Relaxed structures: Fd-3m Ca2Nb2O7(110) on F-43m GaSb(110)

1 cell of Ca2Nb2O7(110) on 3 of GaSb(110), with [1-10] along [1-1-2]; the film is strained by +1.6% and +1.6% in the plane and −0.9% along its normal. The learned potential PET-MAD placed the film on the substrate, for up to three pairs of terminations. DFT then relaxed up to 6 Å on each side of the interface, with the rest of the substrate held and the rest of the film rigid, and the same atoms of each slab alone.

The interface (20 Ca, 33 Ga, 20 Nb, 70 O and 33 Sb atoms), relaxed in r2SCAN+rVV10:
176
Lattice="4.3202 6.1097 0 -8.6404 6.1097 0 0 0 57.6" pbc="T T F"
Sb -2.166 1.736 6.999
Sb -6.486 7.846 6.999
Sb -2.166 7.846 6.999
Ga -0.007 0.458 7.779
Ga -4.328 6.568 7.779
Ga -0.007 6.568 7.779
Ga -2.155 3.026 9.336
Ga -6.476 9.136 9.336
Ga -2.156 9.136 9.336
Sb -4.317 4.568 9.464
Sb 0.003 4.568 9.464
Sb -4.317 10.677 9.464
Ga 0.003 0.015 11.607
Sb -2.157 1.552 11.571
Ga -4.317 6.124 11.607
Ga 0.003 6.124 11.607
Sb -6.477 7.662 11.571
Sb -2.157 7.662 11.571
Ga -2.16 3.055 13.753
Ga 2.16 3.055 13.753
Sb -4.32 4.582 13.753
Sb 0 4.582 13.753
Ga -2.16 9.165 13.753
Sb -4.32 10.692 13.753
Ga 0 0 15.913
Sb -2.16 1.527 15.913
Ga -4.32 6.11 15.913
Ga 0 6.11 15.913
Sb -6.48 7.637 15.913
Sb -2.16 7.637 15.913
Ga -2.16 3.055 18.073
Ga 2.16 3.055 18.073
Sb -4.32 4.582 18.073
Sb 0 4.582 18.073
Ga -2.16 9.165 18.073
Sb -4.32 10.692 18.073
Ga 0 0 20.233
Sb -2.16 1.527 20.233
Ga -4.32 6.11 20.233
Ga 0 6.11 20.233
Sb -6.48 7.637 20.233
Sb -2.16 7.637 20.233
Ga -2.16 3.055 22.394
Ga 2.16 3.055 22.394
Sb -4.32 4.582 22.394
Sb 0 4.582 22.394
Ga -2.16 9.165 22.394
Sb -4.32 10.692 22.394
Ga -0.002 0.01 24.545
Ga -4.319 6.111 24.538
Ga 0.004 6.114 24.546
Sb -2.157 1.549 24.59
Sb -2.163 7.642 24.554
Sb -6.474 7.652 24.582
Sb 0.009 4.532 26.693
Sb -4.324 4.581 26.678
Ga -2.158 9.185 26.701
Sb -4.339 10.684 26.71
Ga -2.188 3.025 26.815
Ga -6.477 9.092 26.826
Ga 0.019 0.449 28.435
Ga 0.064 6.522 28.386
Ga -4.331 6.287 28.67
Sb -2.166 7.775 28.924
Sb -2.147 1.742 29.187
Sb -6.452 7.832 29.169
O -4.099 5.217 30.275
Nb -4.907 4.745 31.822
O -0.428 9.059 31.802
Ca -2.641 8.2 32.038
O -2.523 10.797 32.07
O -4.888 6.941 32.303
O -4.299 9.321 33.445
O -4.02 4.796 33.595
Ca 0.696 7.943 33.558
O 1.02 5.511 33.652
O -7.342 6.894 33.657
O -1.624 7.226 33.682
Nb -5.614 7.846 33.732
Ca -1.391 4.934 33.804
Nb -3.463 11.104 33.773
O -1.702 2.802 33.901
O 2.016 3.076 34.885
O 3.671 5.454 34.859
O -2.241 10.598 35.021
O -4.847 6.969 35.15
Nb 1.751 4.954 35.209
Ca -0.353 1.869 35.318
Nb -4.458 4.89 35.489
Ca -2.423 7.938 35.622
O -0.084 9.119 35.813
O -0.11 4.551 35.877
O -2.716 5.386 35.902
O 1.579 6.899 35.894
O 0.764 1.152 37.239
O -5.204 5.315 37.235
Nb 0.728 7.894 37.222
O -1.93 3.02 37.318
O 2.346 4.595 37.261
Nb -1.31 4.806 37.336
O -0.911 6.902 37.286
Ca -5.79 8.188 37.302
O -3.592 8.831 37.302
Ca -3.56 11.105 37.399
O -0.054 4.554 38.684
O -2.723 5.374 38.667
O 1.598 6.898 38.668
O -0.041 9.13 38.673
Ca -0.318 1.895 39.082
Nb -4.529 4.881 39.074
Nb 1.914 5.058 39.125
Ca -2.478 7.95 39.072
O 2.111 3.037 39.51
O 3.758 5.372 39.52
O -4.883 6.886 39.504
O -2.214 10.665 39.504
Nb -5.802 7.936 40.804
O -1.403 2.672 40.914
O -4.07 4.536 40.924
Ca -1.334 4.953 40.93
O 1.251 5.373 40.924
O -7.386 6.897 40.913
O -1.378 7.236 40.913
Ca 0.768 8.029 40.904
O -4.042 9.115 40.922
Nb -3.468 10.921 40.918
O 2.119 3.02 42.324
O 3.757 5.374 42.318
O -4.882 6.898 42.318
O -2.214 10.663 42.335
Ca -0.318 1.841 42.722
Nb 1.952 4.881 42.724
Ca -2.478 8.004 42.733
Nb -4.567 5.058 42.776
O -0.053 4.555 43.154
O -2.722 5.372 43.171
O 1.598 6.886 43.155
O -0.049 9.146 43.161
Nb 0.678 7.936 44.455
O 0.782 1.126 44.564
O -1.882 3.005 44.573
O 2.41 4.536 44.575
Nb -1.308 4.811 44.569
O -5.23 5.373 44.575
O -0.905 6.897 44.563
Ca -5.713 8.029 44.555
O -3.563 8.781 44.565
Ca -3.494 11.063 44.58
O -0.094 4.58 45.988
O -2.727 5.419 45.97
O 1.544 6.936 45.96
O -0.093 9.137 45.97
Nb -4.478 4.863 46.292
Ca -2.399 7.938 46.252
Ca -0.339 1.914 46.493
Nb 1.783 5.1 46.651
O -4.832 6.946 46.729
O -2.236 10.6 46.739
O 2.038 3.136 47.03
O 3.671 5.463 47.024
O -1.641 2.87 47.996
O -7.364 6.915 48.1
Nb -5.677 7.879 48.08
Ca 0.747 8.004 48.136
Nb -3.384 11.053 48.109
O -4.132 4.588 48.181
Ca -1.365 5.001 48.25
O 1.023 5.566 48.23
O -1.493 7.341 48.2
O -4.211 9.279 48.407
O -6.722 4.794 49.684
O -5.087 7.046 49.672
Ca -2.564 8.054 49.884
Nb -4.578 4.968 49.977
O -2.955 5.645 50.464
O -0.436 9.367 50.555

The strained slab of Fd-3m Ca2Nb2O7(110) alone (20 Ca, 20 Nb and 70 O atoms), relaxed in r2SCAN+rVV10:
110
Lattice="4.3202 6.1097 0 -8.6404 6.1097 0 0 0 33.6" pbc="T T F"
O -2.967 5.577 7.173
O -0.349 9.225 7.242
Nb -4.557 4.872 7.704
Ca -2.573 8.001 7.778
O -5.051 6.988 7.995
O -2.367 10.832 7.972
O -4.243 9.269 9.224
O 0.994 5.551 9.443
Ca 0.704 8.031 9.405
O -4.111 4.601 9.507
Ca -1.434 4.972 9.479
O -7.337 6.883 9.53
O -1.549 7.324 9.491
Nb -5.633 7.842 9.547
Nb -3.374 11.038 9.536
O -1.674 2.834 9.664
O 2.026 3.091 10.63
O 3.653 5.438 10.579
O -4.817 6.939 10.924
O -2.246 10.581 10.905
Nb 1.789 4.999 10.969
Ca -0.308 1.895 11.086
Nb -4.494 4.893 11.415
Ca -2.399 7.988 11.444
O -0.099 4.549 11.675
O -2.728 5.387 11.716
O 1.589 6.911 11.693
O -0.088 9.126 11.698
O 0.757 1.157 13.041
O -1.91 3.051 13.123
O 2.362 4.603 13.068
Nb -1.208 5.008 13.126
O -5.251 5.363 13.091
O -0.888 6.91 13.104
Nb 0.922 8.009 13.055
Ca -5.795 8.194 13.134
O -3.597 8.818 13.127
Ca -3.6 11.102 13.191
O -0.04 4.544 14.507
O -2.709 5.364 14.49
O 1.612 6.888 14.491
O -0.027 9.12 14.496
Ca -0.304 1.885 14.905
Nb -4.515 4.872 14.897
Nb 1.928 5.049 14.948
Ca -2.464 7.941 14.895
O 2.124 3.027 15.333
O 3.772 5.362 15.343
O -4.869 6.877 15.327
O -2.2 10.656 15.327
Nb -5.788 7.926 16.628
O -1.389 2.663 16.737
O -4.056 4.527 16.747
O 1.264 5.364 16.747
O -7.372 6.887 16.736
O -1.364 7.226 16.736
Ca 0.782 8.02 16.728
O -4.028 9.105 16.746
Nb -3.455 10.912 16.741
Ca -1.32 4.944 16.753
O 3.771 5.364 18.141
O -4.869 6.888 18.142
O -6.508 9.12 18.147
O -2.2 10.654 18.158
Ca -0.304 1.831 18.546
Nb 1.965 4.872 18.547
Nb -4.553 5.048 18.599
Ca -2.465 7.995 18.556
O -0.04 4.546 18.977
O -2.709 5.362 18.994
O 1.612 6.877 18.978
O -0.036 9.137 18.984
Nb 0.692 7.926 20.278
O -1.868 2.996 20.396
O 2.424 4.527 20.398
Nb -1.294 4.802 20.392
O -5.216 5.364 20.398
O -0.891 6.887 20.387
O -7.845 7.226 20.387
Ca -5.699 8.02 20.378
O -3.549 8.772 20.388
Ca -3.48 11.054 20.404
O -0.081 4.57 21.811
O -2.713 5.41 21.793
O 1.557 6.927 21.783
O -0.079 9.128 21.793
Nb -4.465 4.854 22.115
Ca -2.385 7.929 22.076
Ca -0.325 1.905 22.316
Nb 1.797 5.09 22.474
O -4.819 6.936 22.552
O -2.222 10.591 22.562
O 3.685 5.454 22.847
O 2.052 3.127 22.853
O -1.628 2.86 23.82
O -7.35 6.906 23.923
Nb -5.663 7.87 23.903
Nb -3.37 11.044 23.932
O -4.119 4.578 24.004
O -1.479 7.331 24.023
Ca 0.761 7.994 23.959
Ca -1.351 4.992 24.073
O 1.037 5.556 24.054
O -4.197 9.27 24.23
O -6.709 4.784 25.507
O -5.073 7.037 25.495
Ca -2.55 8.044 25.707
Nb -4.564 4.958 25.801
O -2.941 5.636 26.287
O -0.422 9.358 26.378
